Relaxed point defects in TeAlGaO6 (P42nm)

Each is one defect in a periodic cell, named by the atoms that it adds and removes. Nearby atoms may have rearranged, and its site needn't be the most stable one. Unless it was free, the lattice is the bulk crystal's, which may come from another functional.

Te in place of one O atom (Al10Ga10O59Te11, charge +5, atomic moments summing to 0.8 μB), loosely relaxed in r2SCAN:
90
Lattice="0 4.5058 8.8541 9.0116 -4.5058 0 4.5058 9.0116 0" pbc="T T T"
Te 4.662 0.018 0.008
Te 4.439 4.42 0.032
Te 13.347 4.45 0.041
Te 9.115 4.422 0.071
O 5.906 5.776 0.105
O 9.821 -0.956 1.416
O 3.669 0.829 1.41
Ga 2.227 2.184 1.362
O 5.307 8.097 1.439
Ga 6.756 -2.279 1.469
O 5.338 -0.93 1.478
O 8.147 0.853 1.486
Ga 11.237 2.164 1.467
Ga 6.792 2.272 1.473
O 5.319 3.589 1.48
O 3.654 5.345 1.48
O 8.214 5.397 1.458
O 12.644 5.355 1.509
Ga 6.8 6.796 1.509
O 9.876 3.561 1.551
O 1.361 1.281 2.816
Al 8.97 -0.061 2.921
O 3.114 3.148 2.894
O 7.639 -1.402 2.981
Al 4.525 -0.001 2.96
O 10.38 1.24 2.969
O 5.865 1.333 2.959
O 7.617 3.18 2.981
Al 4.515 4.508 2.963
Al 9.007 4.472 2.99
O 10.411 5.756 2.989
O 5.869 5.885 3.01
O 3.151 7.601 3.011
O 7.644 7.711 2.968
Al 4.508 8.96 2.975
Te 2.21 2.23 4.245
O 8.128 0.907 4.33
O 9.901 8.051 4.332
O 3.677 0.918 4.401
Te 6.743 2.239 4.398
O 9.853 3.481 4.417
O 0.819 3.603 4.378
O 5.345 3.569 4.361
O 3.623 5.345 4.418
O 8.149 5.416 4.371
O 12.734 5.404 4.429
Te 2.224 6.665 4.383
Te 11.259 6.686 4.407
Te 6.802 6.786 4.422
O 5.433 8.18 4.436
Ga 8.777 -0.018 5.81
Ga 4.721 4.531 5.841
Ga 9.152 8.914 5.839
O 5.934 1.342 5.898
O 7.565 3.114 5.892
Ga 8.951 4.502 5.87
O 10.427 5.802 5.895
O 5.952 5.949 5.92
O 3.014 7.555 5.902
O 12.048 7.577 5.913
O 7.649 7.666 5.908
Ga 4.341 8.822 5.876
O 1.46 5.709 6.02
O 3.004 3.253 6.059
Al 2.244 4.464 7.246
Te 6.6 10.734 7.216
O 8.096 0.868 7.408
Al 6.761 2.229 7.376
O 0.752 3.499 7.381
O 5.407 3.576 7.399
O 9.785 3.585 7.391
O 3.707 5.438 7.395
O 8.116 5.423 7.405
Al 11.208 6.682 7.374
Al 6.845 6.781 7.38
Al 2.119 6.986 7.356
O 9.907 8.053 7.424
O 5.454 8.186 7.398
O 3.691 9.911 7.401
O 8.266 9.888 7.414
O 2.969 3.23 8.616
O 1.453 5.641 8.602
O 7.589 3.138 8.802
Te 8.95 4.498 8.849
O 10.39 5.781 8.797
O 5.924 5.905 8.788
O 3.076 7.623 8.751
O 12.075 7.586 8.808
O 7.652 7.694 8.816
O 10.422 10.313 8.811

Te in place of one Ga atom (Al10Ga9O60Te11, charge +3), loosely relaxed in r2SCAN:
90
Lattice="0 4.5058 8.8541 9.0116 -4.5058 0 4.5058 9.0116 0" pbc="T T T"
Te 4.515 0.008 0.007
Te 8.988 4.527 0.005
Te 4.513 4.507 0.111
Ga 6.748 -2.252 1.449
Ga 11.245 2.269 1.431
O 9.876 -0.883 1.489
O 5.359 -0.848 1.501
O 8.163 0.838 1.475
O 3.643 0.873 1.486
Ga 2.241 2.237 1.453
Ga 6.79 2.23 1.471
O 9.863 3.646 1.473
O 5.393 3.653 1.528
O 12.644 5.348 1.466
O 3.651 5.387 1.526
O 8.142 5.37 1.507
Ga 6.769 6.774 1.482
O 5.355 8.139 1.47
O 10.363 1.329 2.947
Al 4.5 9.007 2.88
O 7.662 -1.391 3.006
Al 4.491 0.039 2.959
Al 8.997 -0.016 2.955
O 1.341 1.352 3.002
O 5.861 1.361 2.993
O 7.667 3.141 2.995
O 3.161 3.173 2.958
Al 4.528 4.514 3.013
Al 9.027 4.473 2.956
O 10.392 5.843 3.005
O 5.856 5.893 3.025
O 3.159 7.647 2.99
O 7.626 7.681 3.021
O 3.584 0.908 4.392
O 8.135 0.876 4.381
Te 6.765 2.248 4.428
Te 11.237 2.202 4.367
Te 2.279 2.299 4.375
O 0.891 3.613 4.39
O 5.391 3.621 4.405
O 9.938 3.599 4.385
O 3.618 5.395 4.411
O 8.181 5.359 4.394
O 12.649 5.363 4.422
Te 6.847 6.685 4.442
Te 11.178 6.83 4.424
O 5.371 8.147 4.426
O 9.843 8.158 4.39
Ga 9.004 0.011 5.885
O 5.897 1.4 5.914
O 10.448 1.418 5.909
O 3.07 3.085 5.916
O 7.626 3.098 5.914
Ga 9.041 4.44 5.904
Ga 4.518 4.488 5.914
O 5.911 5.913 5.916
O 10.415 5.886 5.904
O 3.159 7.645 5.924
O 7.608 7.629 5.917
O 12.113 7.602 5.902
Te 4.504 9.011 5.892
Ga 8.987 9.07 5.907
O 5.853 10.374 5.926
O 8.117 0.891 7.401
Al 6.756 2.251 7.392
O 0.897 3.598 7.395
O 5.399 3.61 7.423
O 9.949 3.584 7.419
O 3.613 5.408 7.413
O 8.154 5.377 7.406
Al 2.24 6.714 7.427
Al 6.84 6.688 7.4
Al 11.178 6.825 7.38
O 5.395 8.134 7.367
O 9.866 8.136 7.409
O 3.622 9.89 7.365
O 8.074 9.927 7.422
Al 6.779 11.307 7.437
O 7.653 3.13 8.807
O 3.135 3.154 8.835
O 10.41 5.843 8.788
O 1.369 5.852 8.817
O 5.864 5.904 8.801
O 12.158 7.613 8.778
O 3.175 7.665 8.806
O 7.618 7.663 8.802
Te 13.508 9 8.827
O 5.845 10.365 8.812
O 10.363 10.378 8.808
Te 9.028 4.476 8.853

Te in place of one Ga atom (Al10Ga9O60Te11, charge +1), loosely relaxed in r2SCAN:
90
Lattice="0 4.5058 8.8541 9.0116 -4.5058 0 4.5058 9.0116 0" pbc="T T T"
Te 4.52 0.01 0.008
Te 9.01 -0.013 0.001
Te 9.01 4.508 0.003
Te 4.51 4.506 0.122
Ga 6.746 -2.252 1.448
O 9.859 -0.878 1.485
O 5.368 -0.849 1.491
O 8.144 0.841 1.483
O 3.651 0.866 1.489
Ga 2.245 2.244 1.458
Ga 6.778 2.243 1.476
Ga 11.252 2.263 1.457
O 9.873 3.653 1.488
O 8.148 5.356 1.487
O 12.649 5.363 1.454
Ga 6.769 6.761 1.462
O 5.356 8.143 1.454
O 5.386 3.645 1.556
O 3.654 5.386 1.559
Al 4.503 9.01 2.87
O 7.624 -1.341 2.974
Al 4.507 0.018 2.961
Al 8.987 -0.021 2.954
O 10.337 1.325 2.955
O 1.374 1.37 2.994
O 5.863 1.358 2.996
O 7.666 3.141 2.996
O 3.177 3.177 2.964
Al 4.535 4.519 3.017
Al 9.012 4.492 2.96
O 5.896 5.843 2.994
O 10.332 5.875 2.973
O 3.129 7.635 2.996
O 7.689 7.645 2.98
O 12.592 5.42 4.235
O 5.428 8.093 4.24
O 3.623 0.907 4.38
O 8.113 0.867 4.382
Te 6.764 2.248 4.431
Te 11.21 2.19 4.393
Te 2.304 2.31 4.396
O 0.891 3.617 4.369
O 5.411 3.629 4.41
O 9.896 3.596 4.377
O 3.614 5.389 4.399
O 8.155 5.378 4.403
Te 6.812 6.73 4.409
Te 11.214 6.786 4.398
O 9.872 8.139 4.4
Ga 8.994 -0.025 5.879
O 5.897 1.401 5.917
O 10.375 1.354 5.908
O 3.142 3.147 5.913
O 7.627 3.099 5.916
Ga 4.529 4.523 5.912
Ga 9.033 4.466 5.898
O 5.892 5.948 5.911
O 10.439 5.866 5.903
O 3.03 7.534 5.912
O 7.588 7.649 5.911
O 12.135 7.565 5.9
Te 4.501 9.01 5.89
Ga 8.996 9.049 5.899
O 5.98 10.483 5.912
O 8.101 0.881 7.396
Al 6.757 2.253 7.39
O 0.892 3.592 7.406
O 5.415 3.622 7.421
O 9.922 3.595 7.425
O 3.617 5.415 7.428
O 8.131 5.39 7.401
Al 2.22 6.712 7.416
Al 6.803 6.728 7.413
Al 11.217 6.782 7.403
O 9.892 8.12 7.401
O 8.105 9.917 7.425
Al 6.799 11.308 7.417
O 5.438 8.087 7.567
O 3.577 9.937 7.57
O 7.648 3.131 8.802
O 3.15 3.155 8.823
O 1.358 5.851 8.813
O 5.893 5.864 8.825
O 10.355 5.876 8.819
O 3.144 7.649 8.833
O 7.67 7.631 8.822
O 12.126 7.656 8.808
Te 13.502 9.001 8.825
O 5.873 10.377 8.829
O 10.369 10.379 8.803

Te in place of one Al atom (Al9Ga10O60Te11, charge +3), loosely relaxed in r2SCAN:
90
Lattice="0 4.5058 8.8541 9.0116 -4.5058 0 4.5058 9.0116 0" pbc="T T T"
Te 4.525 4.519 0.03
Ga 11.22 2.184 1.417
Ga 2.29 2.321 1.428
Ga 6.664 -2.175 1.453
O 9.869 -0.867 1.484
O 5.315 -0.826 1.504
O 8.156 0.846 1.48
O 3.611 0.888 1.486
Ga 6.766 2.252 1.466
O 9.912 3.62 1.482
O 5.368 3.658 1.506
O 8.206 5.33 1.501
O 3.647 5.374 1.507
O 12.65 5.366 1.482
Ga 6.863 6.682 1.471
O 5.372 8.146 1.484
Al 9.002 0.001 2.944
O 7.654 -1.387 2.987
Al 4.476 0.062 2.958
O 1.342 1.355 2.971
O 5.847 1.372 2.988
O 10.394 1.356 2.988
O 3.129 3.148 2.996
O 7.666 3.14 2.988
Al 9.043 4.443 2.954
Al 4.518 4.507 2.977
O 10.398 5.836 2.986
O 5.866 5.893 3.001
O 3.17 7.653 2.967
O 7.627 7.679 2.999
Te 4.509 9.01 2.965
O 3.582 0.908 4.386
O 8.119 0.878 4.358
Te 6.753 2.259 4.421
O 0.889 3.607 4.364
O 5.391 3.636 4.388
O 9.938 3.592 4.38
O 3.62 5.402 4.39
O 8.188 5.359 4.374
O 12.641 5.38 4.406
Te 6.851 6.686 4.435
Te 11.174 6.827 4.417
O 5.387 8.137 4.412
O 9.843 8.158 4.372
Te 2.293 2.311 4.488
Te 2.222 6.7 4.479
Ga 8.979 -0.01 5.836
O 5.887 1.407 5.906
O 10.391 1.365 5.946
O 7.616 3.106 5.906
Ga 4.537 4.518 5.908
Ga 9.03 4.46 5.904
O 5.91 5.923 5.903
O 10.419 5.88 5.887
O 3.115 7.614 5.904
O 7.618 7.626 5.901
O 12.117 7.596 5.883
Ga 8.995 9.051 5.906
O 5.904 10.413 5.911
O 3.128 3.137 5.958
Ga 4.51 9.012 6
O 8.091 0.895 7.367
Al 6.733 2.27 7.385
O 0.893 3.586 7.367
O 5.397 3.622 7.434
O 9.91 3.585 7.42
O 3.605 5.424 7.411
O 8.112 5.386 7.401
Al 11.258 6.748 7.377
Al 2.259 6.764 7.402
Al 6.774 6.757 7.407
O 5.426 8.129 7.442
O 9.925 8.111 7.395
O 3.623 9.928 7.44
O 8.118 9.908 7.437
Al 6.779 11.255 7.422
Te 9.008 -0.002 8.734
O 7.646 3.109 8.823
O 3.117 3.166 8.835
Te 8.995 4.491 8.841
O 1.345 5.85 8.821
O 5.867 5.881 8.819
O 10.374 5.853 8.78
O 7.668 7.635 8.816
O 3.149 7.667 8.797
O 12.169 7.657 8.813
Te 9.039 8.984 8.846
O 5.874 10.405 8.845
O 10.397 10.362 8.821
Te 4.489 4.537 8.851

Te in place of one Al atom (Al9Ga10O60Te11, charge +1), loosely relaxed in r2SCAN:
90
Lattice="0 4.5058 8.8541 9.0116 -4.5058 0 4.5058 9.0116 0" pbc="T T T"
Te 4.53 4.52 0.031
O 12.613 5.404 1.293
O 5.408 8.107 1.286
Ga 6.702 -2.216 1.447
Ga 11.21 2.189 1.438
Ga 2.303 2.315 1.439
O 9.862 -0.875 1.474
O 5.339 -0.845 1.505
O 8.139 0.83 1.482
O 3.638 0.874 1.479
Ga 6.766 2.249 1.469
O 9.882 3.634 1.48
O 5.387 3.67 1.508
O 3.658 5.38 1.499
O 8.179 5.352 1.504
Ga 6.821 6.724 1.455
Al 8.991 -0.027 2.948
O 7.665 -1.413 2.995
Al 4.485 0.041 2.963
O 10.33 1.306 2.991
O 5.848 1.372 2.984
O 1.464 1.459 2.986
O 7.665 3.141 2.984
O 3.196 3.199 2.994
Al 4.53 4.535 2.982
Al 9.034 4.463 2.961
O 10.406 5.822 2.994
O 5.853 5.92 3.006
O 3.05 7.549 2.986
O 7.617 7.694 2.999
Te 4.513 9.008 2.959
O 3.629 0.914 4.395
O 8.095 0.869 4.354
Te 6.752 2.259 4.42
O 0.896 3.621 4.376
O 5.414 3.648 4.387
O 9.892 3.588 4.395
O 3.617 5.389 4.409
O 8.164 5.377 4.367
O 9.865 8.139 4.366
Te 11.207 2.182 4.46
Te 2.322 2.325 4.46
Te 6.823 6.721 4.462
Te 11.202 6.789 4.451
O 12.58 5.438 4.576
O 5.452 8.077 4.585
Ga 8.971 -0.019 5.829
O 5.885 1.409 5.904
O 10.377 1.36 5.944
O 7.613 3.111 5.904
Ga 4.545 4.531 5.906
Ga 9.016 4.481 5.901
O 5.953 5.873 5.938
O 10.358 5.917 5.931
O 3.089 7.596 5.907
O 7.674 7.591 5.937
O 12.071 7.646 5.919
Ga 9.007 9.032 5.901
O 5.934 10.426 5.901
O 3.155 3.141 5.951
Ga 4.509 9.012 6.006
O 8.092 0.904 7.333
O 0.892 3.584 7.327
Al 6.739 2.264 7.379
O 5.412 3.623 7.424
O 9.908 3.595 7.415
O 3.622 5.424 7.416
O 8.109 5.387 7.417
Al 2.259 6.762 7.399
Al 6.781 6.752 7.413
Al 11.247 6.759 7.397
O 9.912 8.123 7.416
O 8.109 9.902 7.42
Al 6.775 11.258 7.397
O 5.422 8.112 7.454
O 3.617 9.922 7.453
Te 9.007 -0.003 8.711
O 3.16 3.14 8.804
O 7.626 3.138 8.8
Te 4.506 4.52 8.849
Te 8.995 4.485 8.842
O 1.369 5.865 8.788
O 5.873 5.876 8.826
O 10.362 5.853 8.799
O 7.661 7.637 8.825
O 12.143 7.646 8.792
O 3.155 7.667 8.807
Te 9.018 9.005 8.849
O 5.9 10.37 8.813
O 10.354 10.39 8.801

Te in place of one Al atom (Al9Ga10O60Te11, charge +2, atomic moments summing to 0.9 μB), loosely relaxed in r2SCAN:
90
Lattice="0 4.5058 8.8541 9.0116 -4.5058 0 4.5058 9.0116 0" pbc="T T T"
Te 4.526 4.519 0.031
Ga 6.68 -2.194 1.45
Ga 11.216 2.187 1.428
Ga 2.296 2.317 1.434
O 12.63 5.388 1.383
O 5.39 8.126 1.382
O 9.867 -0.87 1.479
O 5.326 -0.835 1.504
O 8.147 0.838 1.481
O 3.625 0.881 1.483
Ga 6.766 2.25 1.467
O 9.896 3.627 1.482
O 5.378 3.664 1.507
O 8.191 5.342 1.503
O 3.651 5.376 1.503
Ga 6.84 6.704 1.464
Al 8.997 -0.013 2.946
O 7.66 -1.4 2.99
Al 4.481 0.051 2.961
O 10.362 1.331 2.989
O 1.405 1.411 2.98
O 5.848 1.371 2.986
O 7.665 3.141 2.986
O 3.164 3.173 2.994
Al 4.523 4.52 2.98
Al 9.037 4.454 2.958
O 10.401 5.829 2.99
O 5.859 5.905 3.003
O 3.108 7.597 2.978
O 7.622 7.686 2.998
Te 4.509 9.01 2.963
O 3.607 0.91 4.391
O 8.108 0.874 4.356
Te 6.753 2.259 4.42
O 0.894 3.615 4.37
O 5.403 3.641 4.387
O 9.914 3.59 4.388
O 3.618 5.394 4.4
O 8.175 5.369 4.372
Te 6.835 6.705 4.446
Te 11.189 6.808 4.433
O 9.855 8.148 4.37
Te 11.222 2.19 4.467
Te 2.307 2.315 4.471
O 12.609 5.412 4.495
O 5.42 8.105 4.5
Ga 8.976 -0.014 5.832
O 5.887 1.408 5.905
O 10.385 1.364 5.944
O 7.614 3.109 5.905
Ga 4.541 4.523 5.907
Ga 9.024 4.471 5.902
O 5.931 5.899 5.921
O 10.389 5.899 5.91
O 3.102 7.605 5.906
O 7.644 7.61 5.92
O 12.096 7.62 5.902
Ga 9.001 9.042 5.904
O 5.919 10.419 5.907
O 3.141 3.137 5.953
Ga 4.51 9.011 6.003
O 8.092 0.9 7.35
O 0.893 3.586 7.347
Al 6.736 2.267 7.382
O 5.404 3.622 7.43
O 9.909 3.59 7.418
O 3.613 5.423 7.413
O 8.111 5.386 7.409
Al 2.259 6.763 7.401
Al 6.778 6.754 7.411
Al 11.253 6.753 7.388
O 5.425 8.122 7.448
O 9.918 8.117 7.405
O 3.62 9.924 7.446
O 8.114 9.905 7.43
Al 6.777 11.256 7.41
Te 9.007 -0.002 8.724
O 7.636 3.123 8.811
O 3.137 3.154 8.82
Te 8.996 4.488 8.842
O 1.358 5.858 8.803
O 5.87 5.879 8.822
O 10.367 5.853 8.789
O 7.665 7.636 8.821
O 3.153 7.666 8.802
O 12.155 7.651 8.801
Te 9.028 8.994 8.849
O 5.885 10.388 8.829
O 10.376 10.374 8.81
Te 4.497 4.529 8.851
